Relaxed structures from a DFT study of these cases:
- rutile TiO2 with 1 Mg for Ti and 2 Ta for Ti in 8 formula units; lowest arrangement found, stress-free
- anatase TiO2 with 1 Mg for Ti and 2 Ta for Ti in 8 formula units; lowest arrangement found, stress-free
- α-PbO2-type TiO2 with 1 Mg for Ti and 2 Ta for Ti in 8 formula units; lowest arrangement found, stress-free

They can include metastable forms, forms that only their symmetry keeps from distorting, and reference structures, such as a clean host or a free molecule. Many lattices were held, and may come from another functional. Learned potentials proposed many of the starting structures, and made any amorphous part.

A crystal, started in the rutile structure (MgTa2Ti5O16), loosely relaxed in PBEsol with the lattice free:
{"group": "Cm", "cell": {"a": 13.655, "b": 6.542, "c": 6.604, "beta": 118.81}, "sites": [["Mg", "2a", 0.0087, 0, 0.0204], ["O", "2a", 0.0051, 0, 0.3287], ["O", "2a", 0.0056, 0.5, 0.8214], ["O", "2a", 0.006, 0.5, 0.216], ["O", "2a", 0.0064, 0, 0.7056], ["O", "2a", 0.254, 0, 0.5698], ["O", "2a", 0.2555, 0, 0.9612], ["O", "2a", 0.2574, 0.5, 0.073], ["O", "2a", 0.2575, 0.5, 0.4661], ["O", "4b", 0.1286, 0.3044, 0.6402], ["O", "4b", 0.1413, 0.2007, 0.1525], ["O", "4b", 0.3754, 0.2956, 0.8861], ["O", "4b", 0.3825, 0.1948, 0.3946], ["Ta", "2a", 0.1268, 0.5, 0.1411], ["Ta", "2a", 0.26, 0.5, 0.7758], ["Ti", "2a", 0.1242, 0, 0.6278], ["Ti", "2a", 0.2532, 0, 0.2496], ["Ti", "2a", 0.3689, 0, 0.87], ["Ti", "2a", 0.3902, 0.5, 0.4085], ["Ti", "2a", 0.4996, 0, 0.5088]]}

A crystal, started in the rutile structure (1 Mg, 16 O, 2 Ta and 5 Ti atoms), loosely relaxed in PBEsol with the lattice free:
24
Lattice="4.6426 4.6425 0.0053 4.6534 -4.6533 0.0007 -4.6518 0.0024 -5.9854" pbc="T T T"
O -1.342 -1.358 -5.971
O 1.469 1.453 -5.961
Ti 0.06 0.036 -5.875
Mg 2.396 -2.273 -4.516
O 0.935 -0.829 -4.484
O -0.813 0.92 -4.489
O 3.809 0.96 -4.509
O 0.974 3.795 -4.511
Ti 2.383 2.373 -4.358
Ti 0.079 0.074 -3.072
Ta 4.71 0.041 -2.966
O 1.473 1.461 -3.034
O 3.29 3.278 -3.012
O 1.464 -3.206 -2.929
O 3.323 -1.347 -2.926
O 3.81 -3.687 -1.519
Ta 2.381 -2.279 -1.465
O 0.98 -0.857 -1.519
O 5.633 -0.869 -1.49
O 3.798 0.965 -1.492
Ti 2.436 2.415 -1.37
Ti 0.109 0.102 -0.052
O 1.446 1.432 -0.119
O 3.341 3.327 -0.112

A crystal, started in the rutile structure (MgTa2Ti5O16), loosely relaxed in PBEsol with the lattice free:
{"group": "Cm", "cell": {"a": 13.66, "b": 6.556, "c": 6.594, "beta": 118.78}, "sites": [["Mg", "2a", 0.3752, 0, 0.8758], ["O", "2a", 0.1245, 0.5, 0.428], ["O", "2a", 0.1249, 0.5, 0.8243], ["O", "2a", 0.1262, 0, 0.9313], ["O", "2a", 0.1268, 0, 0.3235], ["O", "2a", 0.3748, 0, 0.188], ["O", "2a", 0.3759, 0.5, 0.6816], ["O", "2a", 0.3759, 0.5, 0.072], ["O", "2a", 0.376, 0, 0.5644], ["O", "4b", 0.0006, 0.1964, 0.5009], ["O", "4b", 0.0078, 0.297, 0.0093], ["O", "4b", 0.2425, 0.1993, 0.7429], ["O", "4b", 0.2514, 0.3024, 0.2528], ["Ta", "2a", 0.2456, 0.5, 0.7474], ["Ta", "2a", 0.3738, 0.5, 0.3766], ["Ti", "2a", 0.0126, 0, 0.0176], ["Ti", "2a", 0.1119, 0.5, 0.1104], ["Ti", "2a", 0.1314, 0, 0.6416], ["Ti", "2a", 0.2557, 0, 0.2646], ["Ti", "2a", 0.4909, 0, 0.4849]]}

A crystal, started in the rutile structure (MgTa2Ti5O16), loosely relaxed in PBEsol with the lattice free:
{"group": "Cm", "cell": {"a": 13.644, "b": 6.576, "c": 6.557, "beta": 118.65}, "sites": [["Mg", "2a", 0.1252, 0.5, 0.1219], ["O", "2a", 0.005, 0, 0.6955], ["O", "2a", 0.0052, 0, 0.3062], ["O", "2a", 0.2497, 0, 0.5493], ["O", "2a", 0.2507, 0, 0.9421], ["O", "2a", 0.2594, 0.5, 0.0497], ["O", "2a", 0.2596, 0.5, 0.4612], ["O", "2a", 0.4926, 0, 0.7858], ["O", "2a", 0.4928, 0, 0.1932], ["O", "4b", 0.1267, 0.3062, 0.6234], ["O", "4b", 0.1296, 0.1904, 0.1252], ["O", "4b", 0.3767, 0.1958, 0.3732], ["O", "4b", 0.3777, 0.3031, 0.8739], ["Ta", "2a", 0.0018, 0, 0.9968], ["Ta", "2a", 0.3725, 0.5, 0.3673], ["Ti", "2a", 0.1393, 0, 0.635], ["Ti", "2a", 0.2444, 0.5, 0.7394], ["Ti", "2a", 0.2472, 0, 0.2461], ["Ti", "2a", 0.3871, 0, 0.8904], ["Ti", "2a", 0.4998, 0, 0.5034]]}

A crystal, started in the rutile structure (MgTa2Ti5O16), loosely relaxed in PBEsol with the lattice free:
{"group": "Cm", "cell": {"a": 13.659, "b": 6.542, "c": 6.593, "beta": 118.79}, "sites": [["Mg", "2a", 0.3731, 0, 0.8665], ["O", "2a", 0.1253, 0.5, 0.4232], ["O", "2a", 0.1258, 0.5, 0.8176], ["O", "2a", 0.1273, 0, 0.9292], ["O", "2a", 0.1276, 0, 0.3175], ["O", "2a", 0.3737, 0, 0.559], ["O", "2a", 0.3748, 0, 0.178], ["O", "2a", 0.3757, 0.5, 0.676], ["O", "2a", 0.3772, 0.5, 0.0659], ["O", "4b", 0.0076, 0.296, 0.001], ["O", "4b", 0.2404, 0.2051, 0.7362], ["O", "4b", 0.2546, 0.3048, 0.2487], ["O", "4b", 0.4993, 0.3056, 0.4949], ["Ta", "2a", 0.1229, 0.5, 0.1209], ["Ta", "2a", 0.4964, 0, 0.4945], ["Ti", "2a", 0.0071, 0, 0.0146], ["Ti", "2a", 0.1366, 0, 0.6355], ["Ti", "2a", 0.251, 0, 0.2391], ["Ti", "2a", 0.2606, 0.5, 0.7609], ["Ti", "2a", 0.3799, 0.5, 0.389]]}

A crystal, started in the rutile structure (MgTa2Ti5O16), relaxed in PBEsol with the lattice free:
{"group": "Imm2", "cell": {"a": 6.564, "b": 11.957, "c": 6.574}, "sites": [["Mg", "2a", 0, 0, 0.5085], ["O", "2a", 0, 0, 0.1952], ["O", "2a", 0, 0, 0.8195], ["O", "2b", 0, 0.5, 0.1999], ["O", "2b", 0, 0.5, 0.8132], ["O", "4d", 0, 0.2488, 0.2009], ["O", "4d", 0, 0.2497, 0.8105], ["O", "8e", 0.1954, 0.3779, 0.5058], ["O", "8e", 0.2053, 0.1319, 0.5077], ["Ta", "4d", 0, 0.2455, 0.5011], ["Ti", "2b", 0, 0.5, 0.4861], ["Ti", "4d", 0, 0.1181, 0.0074], ["Ti", "4d", 0, 0.3756, 0.994]]}

A crystal, started in the rutile structure (MgTa2Ti5O16), relaxed in r2SCAN+rVV10 with the lattice free:
{"group": "Imm2", "cell": {"a": 6.55, "b": 11.983, "c": 6.552}, "sites": [["Mg", "2a", 0, 0, 0.507], ["O", "2a", 0, 0, 0.1949], ["O", "2a", 0, 0, 0.8178], ["O", "2b", 0, 0.5, 0.2001], ["O", "2b", 0, 0.5, 0.8115], ["O", "4d", 0, 0.2492, 0.2005], ["O", "4d", 0, 0.2498, 0.81], ["O", "8e", 0.1954, 0.3775, 0.5053], ["O", "8e", 0.2046, 0.1311, 0.5064], ["Ta", "4d", 0, 0.245, 0.5023], ["Ti", "2b", 0, 0.5, 0.4925], ["Ti", "4d", 0, 0.118, 0.0064], ["Ti", "4d", 0, 0.376, 0.9975]]}

A crystal, started in the rutile structure (MgTa2Ti5O16), relaxed in LDA with the lattice free:
{"group": "Imm2", "cell": {"a": 6.515, "b": 11.868, "c": 6.505}, "sites": [["Mg", "2a", 0, 0, 0.5069], ["O", "2a", 0, 0, 0.1953], ["O", "2a", 0, 0, 0.8177], ["O", "2b", 0, 0.5, 0.2009], ["O", "2b", 0, 0.5, 0.8111], ["O", "4d", 0, 0.2495, 0.2007], ["O", "4d", 0, 0.2496, 0.8112], ["O", "8e", 0.196, 0.3779, 0.5061], ["O", "8e", 0.2055, 0.1311, 0.5066], ["Ta", "4d", 0, 0.2453, 0.5045], ["Ti", "2b", 0, 0.5, 0.4996], ["Ti", "4d", 0, 0.1184, 0.0065], ["Ti", "4d", 0, 0.3765, 0.002]]}

A crystal, started in the columbite structure (MgTa2Ti5O16), loosely relaxed in PBEsol with the lattice free:
{"group": "C2", "cell": {"a": 9.204, "b": 11.128, "c": 4.948, "beta": 90.63}, "sites": [["Mg", "2b", 0, 0.0851, 0.5], ["O", "4c", 0.1119, 0.4413, 0.3307], ["O", "4c", 0.1141, 0.5579, 0.8323], ["O", "4c", 0.1172, 0.0583, 0.85], ["O", "4c", 0.1186, 0.9347, 0.3323], ["O", "4c", 0.1337, 0.3091, 0.8291], ["O", "4c", 0.1349, 0.8101, 0.826], ["O", "4c", 0.1365, 0.6917, 0.3279], ["O", "4c", 0.1443, 0.1966, 0.3247], ["Ta", "2a", 0, 0.9176, 0], ["Ta", "2b", 0, 0.5898, 0.5], ["Ti", "2a", 0, 0.4091, 0], ["Ti", "4c", 0.2392, 0.1648, 0.0124], ["Ti", "4c", 0.2456, 0.3337, 0.4972]]}

A crystal, started in the columbite structure (1 Mg, 16 O, 2 Ta and 5 Ti atoms), loosely relaxed in PBEsol with the lattice free:
24
Lattice="0.0103 0.0023 4.9504 4.597 5.5646 0.0122 -4.6063 5.5723 -0.0069" pbc="T T T"
O -1.254 2.129 0.402
O -1.055 4.932 0.397
O -1.268 7.698 0.389
O 3.489 4.932 0.5
Ta 0.053 0.908 1.192
Ti -2.338 3.805 1.186
Ti -0.117 6.509 1.25
Ti 2.311 3.787 1.283
O -3.523 4.932 1.978
O 1.223 2.13 2.087
O 1.013 4.923 2.098
O 1.193 7.699 2.069
O -1.358 8.968 2.835
O -1.263 3.459 2.867
O -1.066 6.244 2.867
O 3.525 6.275 2.886
Ti 0.02 4.566 3.706
Ta 2.226 7.429 3.706
Ti -2.238 7.492 3.678
Mg -0.021 10.2 3.708
O -3.522 6.311 4.523
O 1.223 3.474 4.558
O 1.01 6.217 4.56
O 1.319 8.98 4.594

A crystal, started in the columbite structure (1 Mg, 16 O, 2 Ta and 5 Ti atoms), loosely relaxed in PBEsol with the lattice free:
24
Lattice="-0.0146 0.0022 4.9386 4.6275 5.5918 -0.011 -4.5831 5.555 0.0161" pbc="T T T"
O -1.205 2.067 0.389
O 3.565 4.919 0.378
O -0.962 4.987 0.382
O -1.228 7.711 0.405
Mg -2.324 3.733 1.221
Ti 2.41 3.807 1.247
Ti -0.027 6.565 1.238
Ti 0.088 0.936 1.263
O 1.27 2.137 2.088
O 1.094 4.921 2.069
O -3.63 4.974 2.111
O 1.232 7.647 2.056
O 3.564 6.274 2.84
O -1.229 3.417 2.915
O -1.036 6.232 2.869
O -1.224 9.019 2.866
Ta -0.014 4.601 3.726
Ti -2.314 7.387 3.719
Ta 2.324 7.446 3.718
Ti 0.068 10.189 3.655
O 1.244 9.022 4.422
O 1.29 3.437 4.54
O 1.068 6.237 4.545
O -3.518 6.237 4.56

A crystal, started in the columbite structure (MgTa2Ti5O16), loosely relaxed in PBEsol with the lattice free:
{"group": "C2", "cell": {"a": 9.2, "b": 11.134, "c": 4.938, "beta": 90.17}, "sites": [["Mg", "2b", 0, 0.4191, 0.5], ["O", "4c", 0.1115, 0.9424, 0.8297], ["O", "4c", 0.1133, 0.0575, 0.3272], ["O", "4c", 0.116, 0.4447, 0.8454], ["O", "4c", 0.1181, 0.5651, 0.325], ["O", "4c", 0.1328, 0.8094, 0.3336], ["O", "4c", 0.1338, 0.6886, 0.8311], ["O", "4c", 0.1355, 0.1906, 0.8294], ["O", "4c", 0.1436, 0.3026, 0.3292], ["Ta", "4c", 0.2447, 0.3364, 0.0053], ["Ti", "2a", 0, 0.089, 0], ["Ti", "2a", 0, 0.5846, 0], ["Ti", "2b", 0, 0.9121, 0.5], ["Ti", "4c", 0.2481, 0.6587, 0.5079]]}

A crystal, started in the columbite structure (MgTa2Ti5O16), loosely relaxed in PBEsol with the lattice free:
{"group": "C2", "cell": {"a": 9.197, "b": 11.135, "c": 4.949, "beta": 90.24}, "sites": [["Mg", "2b", 0, 0.9158, 0.5], ["O", "4c", 0.1117, 0.4411, 0.173], ["O", "4c", 0.1125, 0.5565, 0.6711], ["O", "4c", 0.1143, 0.0621, 0.6733], ["O", "4c", 0.12, 0.9418, 0.1509], ["O", "4c", 0.1314, 0.1874, 0.1666], ["O", "4c", 0.1331, 0.6897, 0.1681], ["O", "4c", 0.1352, 0.3088, 0.6676], ["O", "4c", 0.1454, 0.8044, 0.6757], ["Ta", "4c", 0.2485, 0.1648, 0.4936], ["Ti", "2a", 0, 0.0754, 0], ["Ti", "2a", 0, 0.5825, 0], ["Ti", "2b", 0, 0.4089, 0.5], ["Ti", "4c", 0.245, 0.8409, 0.9917]]}

A crystal, started in the columbite structure (1 Mg, 16 O, 2 Ta and 5 Ti atoms), relaxed in PBEsol with the lattice free:
24
Lattice="-0.0008 -0.0018 4.9429 4.5941 5.5613 -0.0028 -4.6045 5.5699 -0.0013" pbc="T T T"
O -1.053 4.878 0.346
O -1.253 2.129 0.404
O 3.543 4.925 0.386
O -1.323 7.765 0.378
Ti 2.28 3.765 1.191
Mg 0.03 6.487 1.206
Ti -0.06 0.997 1.261
Ta -2.288 3.762 1.263
O 1.217 2.125 2.054
O 1.086 4.841 2.068
O -3.577 4.94 2.087
O 1.334 7.746 2.094
O -1.206 3.48 2.871
O -1.075 6.19 2.91
O 3.557 6.212 2.862
O -1.261 9.011 2.857
Ti 0.068 4.671 3.674
Ta -2.27 7.366 3.726
Ti 2.23 7.357 3.661
Ti -0.067 10.17 3.724
O 1.094 6.203 4.422
O 1.235 3.464 4.529
O 1.214 9.016 4.533
O -3.588 6.214 4.558

A crystal, started in the columbite structure (1 Mg, 16 O, 2 Ta and 5 Ti atoms), loosely relaxed in r2SCAN+rVV10 with the lattice free:
24
Lattice="-0.0019 -0.0013 4.9438 4.5851 5.5547 -0.0032 -4.5981 5.5655 0.0003" pbc="T T T"
O -1.057 4.884 0.347
O -1.248 2.133 0.402
O 3.532 4.922 0.386
O -1.312 7.757 0.374
Ti 2.27 3.761 1.196
Mg 0.028 6.48 1.208
Ti -0.062 0.997 1.26
Ta -2.285 3.762 1.263
O 1.216 2.126 2.056
O 1.085 4.847 2.067
O -3.568 4.94 2.091
O 1.32 7.741 2.095
O -1.203 3.471 2.868
O -1.077 6.181 2.9
O 3.545 6.203 2.861
O -1.259 8.999 2.858
Ti 0.067 4.667 3.677
Ti 2.218 7.348 3.66
Ta -2.262 7.354 3.73
Ti -0.071 10.161 3.726
O 1.089 6.194 4.434
O 1.227 3.453 4.531
O 1.207 9.004 4.536
O -3.58 6.205 4.562

A crystal, started in the columbite structure (1 Mg, 16 O, 2 Ta and 5 Ti atoms), loosely relaxed in LDA with the lattice free:
24
Lattice="-0.0051 -0.0013 4.906 4.5568 5.5055 -0.0062 -4.5706 5.5169 0.0032" pbc="T T T"
O -1.044 4.84 0.338
O -1.246 2.113 0.4
O 3.512 4.879 0.386
O -1.305 7.689 0.381
Ti 2.258 3.722 1.184
Mg 0.031 6.419 1.196
Ti -0.065 0.983 1.252
Ta -2.274 3.731 1.257
O 1.207 2.108 2.034
O 1.074 4.799 2.049
O -3.558 4.903 2.08
O 1.312 7.672 2.073
O 3.522 6.15 2.843
O -1.259 8.922 2.838
O -1.2 3.436 2.856
O -1.068 6.12 2.875
Ti 0.067 4.63 3.647
Ti 2.209 7.293 3.633
Ta -2.254 7.29 3.7
Ti -0.076 10.078 3.7
O 1.079 6.141 4.394
O 1.223 3.422 4.493
O -3.569 6.149 4.533
O 1.198 8.926 4.494
